Relaxed crystal structures

LaCoO3 (Pnma), relaxed in r2SCAN:
{"group": "Pnma", "cell": {"a": 5.354, "b": 7.595, "c": 5.425}, "sites": [["La", "4c", 0.0164, 0.25, 0.4971], ["Co", "4a", 0, 0, 0], ["O", "4c", 0.4975, 0.25, 0.5612], ["O", "8d", 0.2293, 0.5331, 0.7297]]}

ScIrO3 (Pnma), relaxed in r2SCAN:
{"group": "Pnma", "cell": {"a": 5.558, "b": 7.447, "c": 5.081}, "sites": [["Sc", "4c", 0.0827, 0.25, 0.4647], ["Ir", "4a", 0, 0, 0], ["O", "4c", 0.4256, 0.25, 0.6587], ["O", "8d", 0.1818, 0.5749, 0.6681]]}

LaRhO3 (Cmcm), relaxed in r2SCAN:
{"group": "Cmcm", "cell": {"a": 3.313, "b": 9.732, "c": 7.65}, "sites": [["La", "4c", 0, 0.2475, 0.25], ["Rh", "4a", 0, 0, 0], ["O", "4c", 0, 0.9242, 0.25], ["O", "8f", 0.5, 0.1284, 0.0467]]}
